Relaxed surfaces of CaHf11N16Rb2 (P-3m1)

Miller indices refer to the conventional cell with roughly a = 6.5 Å, c = 12.3 Å. A slab's termination, or an adsorbate's site, needn't be the most stable one. Unless it was free, the lattice is the bulk crystal's, which may come from another functional.

A (0001) slab (1 Ca, 11 Hf, 16 N and 2 Rb atoms), relaxed in r2SCAN:
30
Lattice="6.5307 0 0 -3.2654 5.6558 0 0 0 28.1044" pbc="T T F"
Rb 0 3.771 8.215
N -1.595 2.85 10.406
N 1.595 2.85 10.406
N 0 5.612 10.406
N 0 0 10.478
Hf 3.265 1.885 11.218
Hf 0 1.878 11.277
Hf -1.639 4.717 11.277
Hf 1.639 4.717 11.277
N 1.732 1 12.787
N 4.799 1 12.787
N 3.265 3.656 12.787
N 0 3.771 12.845
Ca 0 0 14.052
Hf 3.265 0 14.052
Hf -1.633 2.828 14.052
Hf 1.633 2.828 14.052
N 3.265 1.885 15.259
N 0 2 15.317
N -1.534 4.656 15.317
N 1.534 4.656 15.317
Hf 1.626 0.939 16.827
Hf 4.904 0.939 16.827
Hf 3.265 3.778 16.827
Hf 0 3.771 16.886
N 0 0 17.626
N 3.265 0.044 17.699
N 1.67 2.806 17.699
N 4.86 2.806 17.699
Rb 3.265 1.885 19.889

A (01-11) slab (4 Ca, 44 Hf, 64 N and 8 Rb atoms), relaxed in r2SCAN:
120
Lattice="6.5307 0 0 0 27.0919 0 0 0 26.1784" pbc="T T F"
Ca 0 26.881 7.814
N 1.563 1.549 8.382
N 4.968 1.549 8.382
Hf 0 13.736 8.403
Rb 0 6.841 8.509
Hf 0 3.047 8.632
Hf 3.265 3.007 8.566
N 1.5 15.115 8.632
N 5.031 15.115 8.632
N 0 11.688 8.748
Rb 3.265 20.762 8.737
N 0 24.656 8.697
N 1.63 4.364 8.855
N 4.901 4.364 8.855
Hf 3.265 16.658 8.871
Hf 0 16.812 8.91
N 1.705 17.973 9.102
N 4.825 17.973 9.102
N 3.265 23.678 9.423
N 3.265 10.514 9.5
Hf 1.704 24.84 9.85
Hf 4.827 24.84 9.85
Hf 1.755 11.615 10.046
Hf 4.776 11.615 10.046
N 3.265 26.56 10.229
Hf 1.663 0.945 10.34
Hf 4.867 0.945 10.34
N 0 26.774 10.275
N 3.265 13.233 10.491
N 0 13.495 10.545
N 3.265 2.615 10.591
N 0 2.666 10.748
Hf 1.663 14.748 10.809
Hf 4.867 14.748 10.809
Hf 1.641 4.486 10.908
Hf 4.89 4.486 10.908
N 0 16.387 10.926
N 3.265 16.295 10.966
Hf 1.635 18.191 11.219
Hf 4.896 18.191 11.219
N 0 5.686 11.371
N 3.265 5.594 11.459
N 3.265 19.35 11.634
N 0 19.312 11.663
N 1.617 24.786 11.934
N 4.913 24.786 11.934
N 1.609 11.409 12.109
N 4.922 11.409 12.109
Rb 3.265 22.286 12.132
Rb 0 8.789 12.219
Hf 3.265 25.915 12.446
Hf 0 26.018 12.404
N 1.519 0.696 12.679
N 5.012 0.696 12.679
Hf 0 12.581 12.68
Hf 3.265 12.609 12.726
Hf 0 2.221 12.843
Ca 3.265 2.261 12.898
N 1.749 14.383 12.911
N 4.782 14.383 12.911
N 1.516 3.885 13.267
N 5.014 3.885 13.267
Ca 0 16.008 13.28
Hf 3.265 16.048 13.335
Hf 0 5.659 13.453
Hf 3.265 5.688 13.499
N 1.747 17.573 13.499
N 4.784 17.573 13.499
Hf 0 19.446 13.733
Hf 3.265 19.343 13.774
Rb 3.265 9.48 13.959
Rb 0 23.075 14.047
N 1.657 6.859 14.069
N 4.874 6.859 14.069
N 1.648 20.575 14.244
N 4.883 20.575 14.244
N 0 26.011 14.545
N 3.265 26.048 14.516
N 0 12.674 14.719
N 3.265 12.583 14.808
Hf 1.63 0.078 14.96
Hf 4.9 0.078 14.96
N 0 1.974 15.212
N 3.265 1.882 15.252
Hf 1.624 13.782 15.271
Hf 4.906 13.782 15.271
Hf 1.602 3.52 15.369
Hf 4.929 3.52 15.369
N 3.265 15.603 15.431
N 3.265 4.774 15.633
N 0 15.653 15.588
N 0 5.035 15.688
Hf 1.602 17.324 15.838
Hf 4.929 17.324 15.838
N 3.265 18.586 15.903
N 0 18.801 15.949
Hf 1.51 6.654 16.133
Hf 5.02 6.654 16.133
Hf 1.561 20.521 16.328
Hf 4.969 20.521 16.328
N 0 7.755 16.678
N 0 21.683 16.756
N 1.56 0.296 17.077
N 4.971 0.296 17.077
Hf 3.265 1.457 17.269
Hf 0 1.611 17.308
N 1.636 13.905 17.323
N 4.895 13.905 17.323
N 3.265 6.58 17.43
Rb 0 24.598 17.442
N 1.766 3.154 17.546
N 4.765 3.154 17.546
Hf 3.265 15.221 17.546
N 3.265 20.705 17.481
Hf 0 15.262 17.613
Rb 3.265 11.428 17.669
Hf 3.265 4.533 17.775
N 1.703 16.719 17.797
N 4.828 16.719 17.797
Ca 3.265 18.479 18.365

A (01-12) slab (3 Ca, 33 Hf, 48 N and 6 Rb atoms), relaxed in r2SCAN with the first 34 atoms held:
90
Lattice="6.5307 0 0 0 16.7169 0 0 0 28.174" pbc="T T F"
Rb 3.265 13.5 11.895
Hf 1.634 9.081 12.114
Hf 4.897 9.081 12.114
N 3.265 10.334 12.22
N 0 10.288 12.286
N 0 7.225 12.381
N 3.265 7.279 12.491
Hf 1.633 5.74 12.625
Hf 4.898 5.74 12.625
N 0 4.202 12.758
N 3.265 4.256 12.869
N 0 1.147 13.03
N 3.265 1.193 12.963
Hf 1.632 2.4 13.135
Hf 4.899 2.4 13.135
Rb 0 14.698 13.354
Hf 0 10.996 14.198
Hf 3.265 10.964 14.226
N 1.617 12.266 14.321
N 4.913 12.266 14.321
N 1.735 9.258 14.593
N 4.796 9.258 14.593
Ca 0 7.654 14.707
Hf 3.265 7.654 14.707
N 1.735 6.05 14.821
N 4.796 6.05 14.821
N 1.617 3.042 15.092
N 4.913 3.042 15.092
Hf 0 4.312 15.216
Hf 3.265 4.344 15.188
Rb 0 0.61 16.06
Hf 1.632 12.908 16.279
Hf 4.899 12.908 16.279
N 0 14.161 16.384
N 0 6.358 8.067
N 3.265 6.366 8.145
N 3.265 3.425 8.226
Hf 1.635 5.143 8.243
Hf 4.896 5.143 8.243
N 0 3.485 8.45
Hf 1.643 1.868 8.646
Hf 4.887 1.868 8.646
N 0 0.518 8.673
N 0 14.18 8.703
N 3.265 0.504 8.764
Rb 3.265 11.205 8.905
N 3.265 14.112 8.883
Hf 1.628 15.237 8.968
Hf 4.903 15.237 8.968
Hf 0 7.224 9.984
Hf 3.265 7.209 10.015
N 1.654 8.438 10.166
N 4.877 8.438 10.166
N 1.553 5.412 10.371
N 4.977 5.412 10.371
Hf 0 3.765 10.6
Ca 3.265 3.774 10.627
N 1.52 2.212 10.684
N 5.011 2.212 10.684
N 1.626 15.877 10.974
N 4.905 15.877 10.974
Hf 0 0.42 11.051
Hf 3.265 0.367 11.063
N 3.265 14.087 16.379
N 3.265 11.006 16.566
N 0 11.051 16.628
Hf 1.657 9.64 16.748
Hf 4.874 9.64 16.748
N 3.265 7.992 16.962
N 0 4.971 17.146
N 0 7.999 17.063
N 3.265 4.941 17.211
Hf 1.627 6.177 17.293
Hf 4.904 6.177 17.293
Rb 3.265 1.484 17.575
Hf 3.265 14.784 18.332
Hf 0 14.787 18.368
N 1.653 15.942 18.453
N 4.878 15.942 18.453
N 1.508 12.912 18.63
N 5.023 12.912 18.63
Hf 0 11.563 18.713
N 1.574 9.733 18.927
N 4.956 9.733 18.927
Hf 0 8.187 19.114
Hf 3.265 8.198 19.084
Ca 3.265 11.503 19.078
N 1.678 6.872 19.25
N 4.853 6.872 19.25
Rb 3.265 4.629 20.173

A (10-10) slab (2 Ca, 22 Hf, 32 N and 4 Rb atoms), relaxed in r2SCAN with the first 24 atoms held:
60
Lattice="6.5307 0 0 0 12.3088 0 0 0 27.2292" pbc="T T F"
Hf 1.632 9.504 11.73
Hf 4.899 9.504 11.73
N 1.531 1.258 11.788
N 5 1.258 11.788
Hf 0 2.762 12.672
Hf 3.265 2.805 12.673
Rb 0 6.207 12.672
N 0 11.086 12.672
N 3.265 11.051 12.79
Hf 1.633 0 13.615
Hf 4.898 0 13.615
N 1.648 3.656 13.623
N 4.883 3.656 13.623
N 1.617 8.652 13.606
N 4.913 8.652 13.606
N 0 1.258 14.439
N 3.265 1.223 14.557
Rb 3.265 6.102 14.557
Hf 0 9.504 14.556
Hf 3.265 9.546 14.557
N 1.735 11.051 15.441
N 4.796 11.051 15.441
Hf 1.634 2.805 15.499
Hf 4.897 2.805 15.499
N 1.728 10.285 7.716
N 4.969 8.703 8.074
Hf 1.576 12.267 8.216
N 3.016 1.243 8.9
Hf 0.005 9.537 8.939
Hf 3.481 9.678 8.873
N 0.063 1.15 9.092
Rb 4.579 6.253 9.549
Hf 4.912 2.385 9.943
N 5.032 10.85 9.893
Hf 1.628 2.493 10.019
N 1.499 11.073 10.065
N 3.308 3.481 10.726
N 6.445 3.538 10.683
N 3.265 8.725 10.723
N 0.022 8.585 10.822
Ca 3.3 12.201 10.794
Hf 6.476 12.151 10.762
Ca 0.035 0.107 16.435
N 3.287 3.724 16.407
Hf 3.211 0.158 16.467
N 0 3.584 16.506
N 0.043 8.828 16.503
N 3.18 8.771 16.546
N 4.764 1.236 17.164
Hf 4.893 9.815 17.211
N 1.767 1.459 17.336
Hf 1.647 9.923 17.287
Rb 1.313 6.056 17.681
N 3.328 11.159 18.137
Hf 3.27 2.771 18.29
N 6.281 11.066 18.329
Hf 0.216 2.63 18.357
Hf 4.842 0.042 19.014
N 1.704 3.605 19.155
N 4.993 2.024 19.514

A (11-21) slab (4 Ca, 44 Hf, 64 N and 8 Rb atoms), relaxed in r2SCAN with the first 49 atoms held:
120
Lattice="11.3115 0 0 5.6558 12.7345 0 0 0 29.3589" pbc="T T F"
Hf 5.656 11.897 12.263
Ca 11.312 11.897 12.263
N 1.885 0.345 12.577
N 7.659 0.379 12.586
N 8.492 7.94 12.918
N 14.148 7.948 12.889
Hf 9.426 1.833 12.971
Hf 3.769 1.874 12.982
Hf 4.712 8.768 13.121
Hf 10.368 8.767 13.123
N 5.656 2.621 13.18
N 11.329 2.697 13.201
N 6.657 10.289 13.42
N 12.313 10.236 13.617
Rb 13.197 5.061 13.828
Hf 8.484 11.479 13.841
Hf 14.139 11.479 13.841
Rb 9.426 5.162 13.854
N 15.966 12.721 14.065
N 10.31 12.669 14.262
N 11.294 7.526 14.482
N 5.656 7.602 14.502
Hf 0.943 1.455 14.559
Hf 6.599 1.455 14.561
Hf 7.542 8.349 14.7
Hf 13.197 8.39 14.711
N 2.819 2.282 14.764
N 8.475 2.274 14.794
N 14.964 9.844 15.097
N 9.426 9.878 15.106
Ca 5.656 11.06 15.419
Hf 11.312 11.06 15.419
N 13.197 12.242 15.733
N 7.659 12.276 15.742
N 8.492 7.111 16.045
Hf 3.771 0.995 16.128
Hf 9.425 1.037 16.138
N 14.148 7.103 16.075
N 11.312 1.783 16.337
Hf 4.712 7.93 16.279
Hf 10.368 7.93 16.277
N 5.673 1.86 16.357
N 12.313 9.451 16.576
N 6.657 9.399 16.773
Rb 7.541 4.224 16.984
Rb 3.771 4.324 17.011
Hf 8.484 10.641 16.997
Hf 14.139 10.641 16.997
N 10.31 11.884 17.221
N 4.907 1.58 8.112
N 8.471 3.567 8.346
N 5.673 10.481 8.276
Hf 6.635 2.803 8.415
Hf 7.638 10.283 8.669
Ca 0.113 0.106 8.86
N 9.407 11.426 9.037
Rb 9.953 6.069 9.214
Hf 11.141 12.713 9.167
N 7.385 1.187 9.626
N 1.972 1.231 9.677
N 8.499 8.807 9.713
Hf 3.769 2.424 9.751
N 14.328 8.732 9.802
Hf 9.4 2.735 9.897
N 5.629 3.552 9.99
Hf 4.727 9.663 9.98
N 11.197 3.555 10.077
Hf 10.313 9.797 10.222
N 12.234 11.098 10.298
N 6.766 11.079 10.547
Rb 4.097 5.997 10.718
Hf 8.399 12.418 10.7
Hf 13.947 12.428 10.754
N 10.247 0.693 10.939
N 4.621 0.861 10.907
Hf 12.262 2.415 11.249
N 5.636 8.391 11.323
N 11.292 8.407 11.325
Hf 6.599 2.44 11.403
Hf 13.255 9.177 11.375
N 2.907 3.138 11.595
Hf 7.524 9.133 11.555
N 8.479 3.157 11.699
N 15.089 10.71 11.926
N 9.405 10.575 12
N 15.909 11.924 17.381
Hf 0.993 0.601 17.668
N 5.659 6.693 17.724
N 11.297 6.731 17.697
Hf 6.567 0.618 17.788
Hf 13.183 7.534 17.812
Hf 7.537 7.55 17.934
N 2.836 1.412 18.003
N 8.484 1.468 17.964
N 15.094 8.994 18.303
N 9.364 9.215 18.321
Hf 5.662 10.19 18.426
N 7.327 11.414 18.697
Ca 11.411 10.368 18.767
Rb 11.909 3.889 18.859
N 13.497 11.428 18.863
Hf 9.478 0.083 19.096
Hf 3.769 0.051 19.218
N 2.864 6.287 19.195
N 5.558 0.681 19.505
Hf 10.569 7.251 19.534
Hf 4.693 7.378 19.468
N 11.429 0.944 19.586
N 6.435 8.739 19.638
N 8.542 7.048 19.706
N 12.434 8.575 19.843
Hf 8.249 9.544 20.027
Hf 14.322 9.83 20.139
N 16.046 11.138 20.305
Hf 6.507 12.125 20.588
N 11.424 6.065 20.888
Hf 13.258 6.966 20.859
N 8.517 11.433 20.887
N 3.662 8.182 21.139
Rb 8.9 5.226 21.854
